Relaxed surfaces of NaPd2Se3 (P-3m1)

Miller indices refer to the conventional cell with roughly a = 7.4 Å, c = 5.5 Å. A slab's termination, or an adsorbate's site, needn't be the most stable one. Unless it was free, the lattice is the bulk crystal's, which may come from another functional.

A (0001) slab (4 Na, 8 Pd and 12 Se atoms), relaxed in r2SCAN+rVV10:
24
Lattice="7.3137 0 0 -3.6569 6.3339 0 0 0 24.8512" pbc="T T F"
Na 0 4.223 7.579
Se 1.84 1.062 8.259
Se 5.473 1.062 8.259
Se 3.657 4.209 8.259
Pd 3.657 0.019 9.547
Pd 1.845 3.157 9.547
Pd 5.468 3.157 9.547
Pd 0 0 9.586
Se 0 2.176 10.844
Se -1.772 5.246 10.844
Se 1.772 5.246 10.844
Na 3.657 2.111 11.761
Na 0 4.223 13.09
Se 1.885 1.088 14.007
Se 5.429 1.088 14.007
Se 3.657 4.157 14.007
Pd 0 0 15.266
Pd -1.812 3.177 15.304
Pd 1.812 3.177 15.304
Pd 0 6.314 15.304
Se 0 2.125 16.592
Se -1.817 5.271 16.592
Se 1.817 5.271 16.592
Na 3.657 2.111 17.273

A (10-11) slab (6 Na, 12 Pd and 18 Se atoms), relaxed in r2SCAN+rVV10 with the first 14 atoms held:
36
Lattice="7.3137 0 0 -3.6569 8.5232 0 0 0 26.9144" pbc="T T F"
Na 3.657 7.754 11.028
Se 0 8.375 11.648
Pd 1.828 1.463 11.93
Pd 5.485 1.463 11.93
Se 0 3.074 12.211
Na 3.657 3.695 12.831
Se -1.869 5.97 13.814
Se 1.869 5.97 13.814
Pd 0 7.633 14.049
Pd 3.657 7.633 14.049
Se 1.788 0.773 14.283
Se 5.526 0.773 14.283
Na 0 3.047 15.266
Se 3.657 3.668 15.887
Se 0 4.512 7.36
Pd -1.881 6.004 7.777
Pd 1.881 6.004 7.777
Se 3.657 7.567 8.137
Na 0 8.223 8.643
Se 1.891 2.132 9.57
Se 5.422 2.132 9.57
Pd 0 3.79 9.797
Pd 3.657 3.819 9.822
Se -1.842 5.445 10.07
Se 1.842 5.445 10.07
Pd -1.865 5.286 16.169
Pd 1.865 5.286 16.169
Se 0 6.86 16.439
Na 3.657 7.795 17.012
Se 1.762 1.375 18.139
Se 5.552 1.375 18.139
Pd 3.657 2.962 18.23
Pd 0 3.05 18.335
Se -1.835 4.66 18.545
Se 1.835 4.66 18.545
Na 0 7.964 19.127

A (11-22) slab (20 Na, 40 Pd and 60 Se atoms), relaxed in r2SCAN+rVV10:
120
Lattice="12.6678 0 0 0 18.5492 0 0 0 26.0637" pbc="T T F"
Se 5.349 1.799 7.633
Se 11.462 11.191 7.609
Pd 7.176 0.123 7.752
Se 11.665 1.802 7.796
Se 10.973 8.911 7.823
Se 5.542 10.627 7.762
Se 9.481 17.687 7.941
Pd 9.269 10.629 8.446
Na 1.616 14.067 8.446
Na 1.678 4.734 8.455
Pd 3.217 1.419 8.722
Pd 9.438 1.534 8.691
Se 8.473 3.769 8.717
Se 8.343 12.858 8.66
Pd 3.392 10.537 8.944
Na 4.713 17.535 9.232
Se 7.19 9.664 9.269
Na 4.638 8.006 9.441
Pd 11.588 18.493 9.353
Se 11.556 14.242 9.53
Se 1.229 9.896 9.645
Pd 12.644 11.981 9.575
Se 11.65 5.093 9.684
Pd 0.033 2.814 9.778
Pd 6.365 2.876 9.776
Pd 6.31 12.022 9.813
Se 5.339 14.368 9.835
Se 1.204 0.643 9.876
Se 5.386 5.216 9.943
Na 9.433 7.317 9.932
Se 7.496 0.711 10
Na 8.501 16.199 10.098
Pd 9.502 13.528 10.703
Se 2.252 15.835 10.709
Se 4.197 2.121 10.82
Pd 9.53 4.43 10.791
Pd 3.235 13.578 10.829
Pd 3.249 4.387 10.855
Se 2.263 6.643 10.918
Se 4.232 11.343 11.02
Na 10.476 10.816 11.289
Na 10.389 1.717 11.485
Se 1.075 12.774 11.642
Pd 12.648 15.022 11.673
Se 11.494 17.295 11.718
Se 1.15 3.583 11.828
Se 7.521 3.622 11.903
Pd 0.027 5.834 11.869
Se 7.515 12.797 11.894
Pd 6.431 14.984 11.931
Se 11.507 8.092 12
Se 5.296 17.15 12.016
Pd 6.443 5.784 12.118
Se 5.336 7.952 12.237
Na 1.972 9.933 12.417
Na 2.091 0.752 12.542
Se 10.522 14.259 12.814
Se 10.571 5.024 12.925
Pd 3.15 16.443 12.929
Pd 9.483 16.474 12.908
Se 8.431 0.12 13.139
Pd 3.184 7.25 13.134
Pd 9.519 7.22 13.155
Se 8.48 9.435 13.25
Na 4.243 4.392 13.521
Na 4.362 13.76 13.647
Se 0.998 15.741 13.827
Pd 12.558 17.909 13.946
Se 1.038 6.543 14.048
Pd 12.571 8.709 14.133
Se 7.494 15.601 14.064
Se 11.48 1.522 14.16
Se 5.184 1.561 14.235
Se 11.487 10.896 14.17
Pd 6.307 17.859 14.195
Se 7.508 6.398 14.346
Pd 6.354 8.671 14.39
Se 5.259 10.919 14.422
Na 8.613 3.427 14.579
Na 8.526 12.877 14.775
Se 2.102 12.351 15.044
Se 4.071 17.051 15.146
Pd 3.085 0.757 15.209
Se 2.137 3.023 15.244
Pd 3.099 10.115 15.235
Pd 9.472 0.714 15.273
Se 4.082 7.858 15.355
Pd 9.5 10.165 15.361
Na 10.501 7.495 15.965
Se 11.505 4.433 16.063
Na 9.569 16.376 16.132
Se 0.948 18.477 16.121
Se 5.13 4.501 16.187
Se 0.995 9.325 16.229
Pd 6.3 2.33 16.286
Pd 12.636 2.268 16.287
Pd 0.024 11.671 16.251
Se 7.352 0.051 16.38
Se 5.105 13.797 16.419
Se 7.445 9.452 16.534
Pd 6.357 11.712 16.489
Na 1.696 15.687 16.623
Pd 7.414 5.2 16.711
Na 1.621 6.158 16.832
Se 11.812 14.029 16.794
Pd 2.942 13.156 17.12
Se 10.529 1.375 17.347
Pd 3.117 3.725 17.342
Pd 9.564 3.61 17.373
Se 10.659 10.835 17.404
Na 4.656 0.41 17.608
Na 4.718 9.626 17.618
Pd 9.732 13.065 17.618
Se 9.521 6.006 18.123
Se 8.029 14.782 18.241
Se 7.337 3.342 18.268
Pd 11.826 5.021 18.311
Se 0.792 13.067 18.302
Se 0.985 3.345 18.43
Se 7.54 12.502 18.455

A (11-22) slab (10 Na, 20 Pd and 30 Se atoms), relaxed in r2SCAN+rVV10 with the first 24 atoms held:
60
Lattice="9.2746 0 0 0 12.6678 0 0 0 26.9942" pbc="T T F"
Se 7.182 4.176 11.689
Pd 4.949 3.167 11.798
Pd 4.949 9.501 11.798
Se 2.716 2.158 11.907
Na 7.722 10.556 12.38
Se 5.772 1.079 12.789
Se 5.709 7.413 12.838
Pd 3.507 0 12.923
Pd 3.507 6.334 12.923
Se 1.305 5.255 13.007
Se 1.242 11.589 13.057
Na 8.567 2.111 13.465
Se 4.299 10.51 13.938
Pd 2.065 3.167 14.047
Pd 2.065 9.501 14.047
Se 9.106 8.492 14.156
Na 4.838 4.223 14.629
Se 2.889 7.413 15.037
Se 2.825 1.079 15.087
Pd 0.623 0 15.171
Pd 0.623 6.334 15.171
Se 7.633 5.255 15.305
Se 7.696 11.589 15.256
Na 5.684 8.445 15.714
Se 9.039 1.678 7.909
Na 6.071 1.834 8.258
Se 6.628 11.545 8.449
Pd 9.059 7.346 8.539
Se 0.645 9.697 8.504
Se 7.634 5.308 8.605
Pd 8.991 12.051 8.784
Pd 7.616 9.634 9.528
Pd 8.142 3.111 9.715
Se 5.495 8.455 9.68
Na 1.163 4.93 10.064
Pd 6.302 12.621 10.64
Se 8.532 0.929 10.74
Pd 6.481 6.364 10.688
Se 4.091 11.576 10.75
Se 4.179 5.267 10.788
Se 8.601 7.718 10.817
Na 2.138 9.128 10.926
Se 6.304 2.149 16.098
Pd 8.536 3.146 16.188
Se 1.48 4.197 16.224
Pd 8.472 9.528 16.318
Na 2.054 10.418 16.792
Se 9.262 1.049 17.29
Se 0.01 7.429 17.329
Pd 6.907 0.044 17.353
Se 4.742 11.292 17.45
Pd 7.146 6.264 17.484
Na 3.612 1.278 17.877
Pd 5.873 3.754 17.86
Se 7.771 10.605 18.42
Se 4.882 5.837 18.587
Pd 5.712 9.389 18.569
Na 8.508 3.58 19.034
Se 6.128 1.714 19.17
Se 6.46 7.323 19.592

A (20-21) slab (8 Na, 16 Pd and 24 Se atoms), relaxed in r2SCAN+rVV10 with the first 24 atoms held:
48
Lattice="7.3137 0 0 -3.6569 13.0472 0 0 0 23.7628" pbc="T T F"
Se 1.869 1.649 10.179
Se 5.445 1.649 10.179
Se 3.657 8.139 10.24
Na 3.657 4.119 10.369
Pd 0 0 10.497
Pd 3.657 0 10.497
Pd -1.828 6.524 10.497
Pd 1.828 6.524 10.497
Na 0 8.928 10.625
Se 0 4.908 10.754
Se -1.788 11.398 10.815
Se 1.788 11.398 10.815
Se 1.869 6.635 12.947
Se 5.445 6.635 12.947
Se 0 0.078 13.008
Na 3.657 9.105 13.138
Pd 0 4.986 13.266
Pd 3.657 4.986 13.266
Pd -1.828 11.51 13.266
Pd 1.828 11.51 13.266
Na 3.657 0.867 13.393
Se 0 9.894 13.523
Se 1.869 3.337 13.584
Se 5.445 3.337 13.584
Se -1.8 9.544 7.312
Se 1.8 9.544 7.312
Se 3.657 2.973 7.636
Pd 1.861 1.405 7.826
Pd 5.452 1.405 7.826
Pd 0 7.987 7.765
Pd 3.657 8.032 7.774
Na 0 3.907 7.917
Na 0 11.698 7.884
Se 3.657 12.878 7.936
Se 1.808 6.348 8.046
Se 5.506 6.348 8.046
Se -1.849 11.685 15.717
Se 1.849 11.685 15.717
Na 0 1.079 15.846
Se 0 5.155 15.826
Pd 1.861 3.581 15.937
Pd 5.452 3.581 15.937
Na 3.657 6.335 15.879
Pd 0 10.001 15.989
Pd 3.657 10.046 15.998
Se 3.657 2.014 16.127
Se -1.857 8.49 16.45
Se 1.857 8.49 16.45

A (01-11) slab (12 Na, 24 Pd and 36 Se atoms), relaxed in r2SCAN+rVV10 with the first 28 atoms held:
72
Lattice="9.2746 0 0 3.5072 13.4425 0 0 0 27.5349" pbc="T T F"
Pd 3.507 1.505 11.648
Pd 2.065 4.865 11.648
Pd 9.898 8.226 11.648
Pd 8.456 11.587 11.648
Na 4.838 6.055 11.844
Na 11.229 12.776 11.844
Se 1.242 0.533 12.136
Se 7.633 7.254 12.136
Se 2.825 3.245 13.327
Se 10.69 6.532 13.327
Se 9.216 9.967 13.327
Se 7.806 13.253 13.327
Pd 0.623 2.257 13.767
Pd 8.456 5.618 13.767
Pd 7.014 8.978 13.767
Pd 5.572 12.339 13.767
Se 7.696 1.269 14.208
Se 6.223 4.703 14.208
Se 4.813 7.99 14.208
Se 3.339 11.424 14.208
Se 9.279 3.981 15.399
Se 6.396 10.703 15.399
Na 2.8 5.181 15.691
Na 9.191 11.902 15.691
Pd 7.014 3.009 15.887
Pd 5.572 6.37 15.887
Pd 4.131 9.731 15.887
Pd 11.963 13.091 15.887
Na 10.351 4.878 7.736
Se 10.379 12.246 7.751
Na 7.401 11.065 7.913
Se 4.02 5.854 7.981
Se 0.63 2.041 8.401
Se 5.128 9.288 8.384
Pd 12.319 13.431 8.563
Pd 7.737 2.618 9.069
Se 7.334 4.983 9.133
Se 4.474 11.492 9.232
Pd 6.181 0.435 9.364
Pd 5.068 4.13 9.358
Pd 3.519 7.746 9.475
Pd 11.34 10.848 9.537
Se 2.818 3.231 9.979
Se 10.749 6.559 10.008
Se 9.126 9.914 9.972
Se 7.505 13.142 10.008
Se 5.896 2.328 10.927
Se 2.862 9.301 11.248
Na 5.859 9.916 11.289
Na 8.49 3.745 11.599
Na 2.066 0.951 15.917
Na 8.532 7.241 16.054
Se 11.163 8.711 16.306
Se 4.689 2.218 16.536
Se 6.487 4.823 17.534
Se 7.712 1.28 17.584
Se 4.867 8.011 17.572
Se 3.324 11.433 17.578
Pd 5.456 0.404 17.993
Pd 10.458 10.35 17.958
Pd 4.29 4.029 18.111
Pd 2.621 7.255 18.137
Se 6.596 12.921 18.221
Se 8.444 8.891 18.356
Pd 3.015 1.784 18.797
Se 9.599 6.834 18.945
Pd 7.542 10.938 19.179
Na 0.514 0.324 19.39
Se 1.957 3.816 19.397
Se 9.618 12.047 19.512
Na 6.684 6.81 19.609
Se 3.485 5.658 19.769

A (01-11) slab (20 Na, 40 Pd and 60 Se atoms), relaxed in r2SCAN+rVV10 with the first 28 atoms held:
120
Lattice="9.2746 0 0 3.5072 13.4425 0 0 0 36.0115" pbc="T T F"
Pd 7.014 3.009 15.887
Pd 5.572 6.37 15.887
Pd 4.131 9.731 15.887
Pd 11.963 13.091 15.887
Na 1.954 0.838 16.082
Na 8.345 7.56 16.082
Se 4.749 2.038 16.374
Se 11.14 8.759 16.374
Se 7.806 1.316 17.565
Se 6.332 4.75 17.565
Se 4.922 8.037 17.565
Se 3.449 11.471 17.565
Pd 5.572 0.401 18.006
Pd 4.131 3.762 18.006
Pd 2.689 7.122 18.006
Pd 10.522 10.483 18.006
Se 1.929 2.773 18.446
Se 9.73 6.208 18.446
Se 8.32 9.495 18.446
Se 6.846 12.929 18.446
Se 3.512 5.486 19.638
Se 9.903 12.207 19.638
Na 6.307 6.685 19.93
Na 12.698 13.407 19.93
Pd 2.689 1.154 20.125
Pd 1.247 4.514 20.125
Pd 9.08 7.875 20.125
Pd 7.638 11.235 20.125
Na 10.18 4.918 7.833
Se 10.375 12.176 7.765
Na 7.458 10.946 7.924
Se 3.908 5.854 7.987
Se 5.084 9.3 8.346
Se 0.593 2.024 8.384
Pd 12.289 13.41 8.567
Pd 7.699 2.592 9.077
Se 7.262 4.961 9.149
Se 4.46 11.491 9.234
Pd 6.135 0.39 9.332
Pd 4.989 4.091 9.298
Pd 3.503 7.768 9.494
Pd 11.343 10.818 9.579
Se 2.746 3.214 9.949
Se 9.149 9.847 10.04
Se 7.458 13.068 9.962
Se 10.763 6.58 10.101
Se 5.84 2.297 10.871
Se 2.915 9.317 11.308
Na 5.867 9.845 11.265
Pd 3.459 1.458 11.572
Na 8.439 3.733 11.637
Na 4.965 5.993 11.56
Pd 2.083 4.839 11.683
Pd 8.377 11.533 11.651
Pd 9.968 8.244 11.771
Na 11.123 12.825 11.821
Se 1.19 0.517 12.143
Se 7.677 7.29 12.18
Se 2.867 3.181 13.305
Se 7.781 13.239 13.295
Se 10.752 6.496 13.395
Se 9.222 10.042 13.413
Pd 5.551 12.322 13.741
Pd 0.637 2.248 13.773
Pd 8.486 5.629 13.81
Pd 7.034 9.006 13.815
Se 7.702 1.274 14.204
Se 6.24 4.713 14.197
Se 4.83 7.99 14.203
Se 3.326 11.424 14.212
Se 9.293 3.971 15.412
Se 6.375 10.732 15.415
Na 2.832 5.13 15.696
Na 9.165 11.94 15.709
Na 5.438 2.366 20.338
Na 2.6 9.062 20.33
Se 8.261 3.475 20.566
Se 5.378 10.304 20.71
Se 2.032 2.839 21.803
Se 9.785 6.218 21.793
Se 8.455 9.545 21.791
Se 6.986 12.993 21.805
Pd 7.592 5.183 22.185
Pd 9.081 1.942 22.279
Pd 6.24 8.626 22.276
Pd 4.824 11.991 22.383
Se 6.835 1.067 22.7
Se 5.348 4.292 22.74
Se 4.012 7.759 22.737
Se 11.875 11.013 22.703
Se 7.118 6.893 23.826
Se 0.581 0.321 23.985
Na 3.519 1.681 23.977
Na 9.976 8.259 24.071
Pd 11.084 12.752 24.345
Pd 6.128 2.677 24.419
Na 8.999 3.869 24.425
Pd 4.7 6.056 24.436
Pd 3.387 9.444 24.405
Se 8.832 11.721 24.596
Se 2.295 5.389 25.105
Na 6.83 9.265 25.259
Se 11.728 11.036 26.016
Se 5.927 11.856 26.041
Se 6.713 0.956 26.068
Se 5.251 4.261 26.093
Se 4.285 7.889 26.118
Pd 1.758 0.766 26.178
Pd 8.025 13.389 26.156
Pd 2.972 3.512 26.557
Pd 1.957 7.317 26.571
Pd 9.447 10.518 26.643
Pd 9.777 5.089 26.946
Se 9.855 2.714 27.079
Se 8.717 7.204 27.135
Se 7.218 10.727 27.744
Se 3.459 1.44 27.766
Na 7.247 3.378 27.847
Na 4.37 10.121 27.965
Se 10.141 8.806 28.258

A (11-21) slab (16 Na, 32 Pd and 48 Se atoms), relaxed in r2SCAN+rVV10 with the first 32 atoms held:
96
Lattice="12.6678 0 0 0 13.55 0 0 0 27.1337" pbc="T T F"
Se 2.158 5.031 11.333
Se 8.492 11.806 11.333
Pd 0 3.948 12.028
Pd 6.334 3.948 12.028
Pd 0 10.723 12.028
Pd 6.334 10.723 12.028
Se 10.51 2.864 12.722
Se 4.176 9.639 12.722
Se 5.255 5.997 12.838
Se 11.589 12.771 12.838
Se 11.589 6.04 12.906
Se 5.255 12.815 12.906
Na 4.223 2.126 13.196
Na 10.556 8.901 13.196
Pd 3.167 4.935 13.567
Pd 9.501 4.935 13.567
Pd 3.167 11.71 13.567
Pd 9.501 11.71 13.567
Na 8.445 0.968 13.938
Na 2.111 7.743 13.938
Se 7.413 3.829 14.228
Se 1.079 10.604 14.228
Se 1.079 3.873 14.295
Se 7.413 10.648 14.295
Se 2.158 0.23 14.411
Se 8.492 7.005 14.411
Pd 0 5.922 15.106
Pd 6.334 5.922 15.106
Pd 0 12.696 15.106
Pd 6.334 12.696 15.106
Se 4.176 4.838 15.801
Se 10.51 11.613 15.801
Se 8.206 0.911 7.572
Se 1.519 7.246 7.725
Se 12.398 0.82 7.811
Pd 10.298 2.128 7.989
Se 8.703 7.343 8.226
Se 2.245 9.422 8.217
Se 8.489 3.696 8.315
Na 1.488 4.297 8.423
Pd 6.523 2.317 8.738
Pd 12.582 8.805 8.834
Pd 1.935 1.105 8.851
Pd 6.982 8.837 9.052
Se 4.325 1.027 9.455
Na 6.647 12.967 9.51
Se 5.286 10.48 9.646
Pd 12.369 2.406 9.694
Se 10.558 7.736 9.69
Se 5.318 4.294 9.783
Na 4.017 6.922 9.776
Se 11.638 10.855 9.804
Na 10.371 0.002 9.933
Se 11.356 4.541 9.876
Pd 3.347 3.051 10.525
Pd 3.168 9.541 10.483
Pd 9.388 3.267 10.573
Pd 9.563 9.767 10.562
Na 8.143 5.867 10.716
Na 2.416 12.421 10.785
Se 1.419 1.713 11.212
Se 7.438 1.954 11.179
Se 7.514 8.626 11.347
Se 1.117 8.644 11.437
Se 11.551 8 15.697
Se 5.154 8.019 15.787
Se 11.249 1.381 15.921
Se 5.23 1.14 15.955
Na 10.252 4.223 16.348
Na 4.525 10.777 16.418
Pd 9.321 0.043 16.609
Pd 3.104 6.877 16.572
Pd 3.28 13.378 16.56
Pd 9.5 7.103 16.651
Na 2.297 3.092 17.201
Se 1.03 5.789 17.329
Se 1.312 12.103 17.257
Pd 0.299 0.688 17.44
Se 2.11 8.908 17.444
Na 8.65 9.722 17.357
Se 7.349 12.35 17.351
Se 7.382 6.164 17.488
Na 6.021 3.677 17.624
Se 8.343 2.067 17.678
Pd 5.686 7.807 18.081
Pd 10.733 1.989 18.283
Pd 0.086 7.84 18.3
Pd 6.145 0.777 18.396
Na 11.18 12.347 18.711
Se 4.179 12.948 18.818
Se 10.423 7.222 18.917
Se 3.965 9.301 18.907
Pd 2.37 0.966 19.145
Se 0.27 2.275 19.323
Se 11.149 9.398 19.409
Se 4.461 2.183 19.562

A (11-21) slab (16 Na, 32 Pd and 48 Se atoms), relaxed in r2SCAN+rVV10 with the first 32 atoms held:
96
Lattice="12.6678 0 0 0 13.55 0 0 0 27.1337" pbc="T T F"
Se 2.158 5.031 11.333
Se 8.492 11.806 11.333
Pd 0 3.948 12.028
Pd 6.334 3.948 12.028
Pd 0 10.723 12.028
Pd 6.334 10.723 12.028
Se 10.51 2.864 12.722
Se 4.176 9.639 12.722
Se 5.255 5.997 12.838
Se 11.589 12.771 12.838
Se 11.589 6.04 12.906
Se 5.255 12.815 12.906
Na 4.223 2.126 13.196
Na 10.556 8.901 13.196
Pd 3.167 4.935 13.567
Pd 9.501 4.935 13.567
Pd 3.167 11.71 13.567
Pd 9.501 11.71 13.567
Na 8.445 0.968 13.938
Na 2.111 7.743 13.938
Se 7.413 3.829 14.228
Se 1.079 10.604 14.228
Se 1.079 3.873 14.295
Se 7.413 10.648 14.295
Se 2.158 0.23 14.411
Se 8.492 7.005 14.411
Pd 0 5.922 15.106
Pd 6.334 5.922 15.106
Pd 0 12.696 15.106
Pd 6.334 12.696 15.106
Se 4.176 4.838 15.801
Se 10.51 11.613 15.801
Se 8.037 0.902 7.51
Se 12.509 1.287 7.472
Se 1.521 7.299 7.694
Pd 10.214 1.926 7.845
Se 2.245 9.464 8.219
Se 8.44 3.503 8.311
Se 8.666 7.314 8.252
Na 1.477 4.375 8.403
Pd 6.325 2.366 8.539
Pd 1.862 1.152 8.815
Pd 12.579 8.842 8.815
Pd 6.98 8.859 9.054
Se 4.252 1.027 9.322
Pd 12.32 2.447 9.592
Se 5.297 10.526 9.649
Se 10.561 7.744 9.661
Na 6.608 13.143 9.724
Se 5.318 4.258 9.786
Na 4.063 6.927 9.827
Se 11.629 10.885 9.811
Se 11.324 4.576 9.941
Na 10.4 0.067 10.033
Pd 3.317 3.039 10.489
Pd 3.175 9.564 10.481
Pd 9.382 3.204 10.562
Pd 9.562 9.769 10.562
Na 8.178 5.842 10.752
Na 2.518 12.467 10.773
Se 1.346 1.744 11.166
Se 7.521 8.616 11.342
Se 7.502 1.896 11.394
Se 1.119 8.653 11.424
Se 5.166 1.198 15.74
Se 11.549 7.992 15.71
Se 5.147 8.029 15.791
Se 11.321 1.35 15.968
Na 10.15 4.178 16.36
Na 4.49 10.803 16.381
Pd 9.351 0.055 16.645
Pd 3.106 6.875 16.572
Pd 3.285 13.441 16.571
Pd 9.493 7.081 16.653
Na 2.267 3.027 17.1
Se 1.344 12.069 17.193
Se 1.039 5.759 17.323
Na 8.604 9.717 17.307
Se 7.35 12.386 17.348
Na 6.06 3.501 17.409
Pd 0.348 0.647 17.542
Se 7.37 6.118 17.484
Se 2.107 8.9 17.473
Se 8.416 2.068 17.812
Pd 5.687 7.785 18.079
Pd 10.806 1.942 18.318
Pd 0.089 7.802 18.318
Pd 6.343 0.728 18.595
Na 11.191 12.269 18.731
Se 4.227 13.141 18.822
Se 10.423 7.18 18.915
Se 4.001 9.33 18.882
Pd 2.454 1.168 19.289
Se 11.147 9.345 19.439
Se 4.631 2.192 19.624
Se 0.159 1.807 19.661
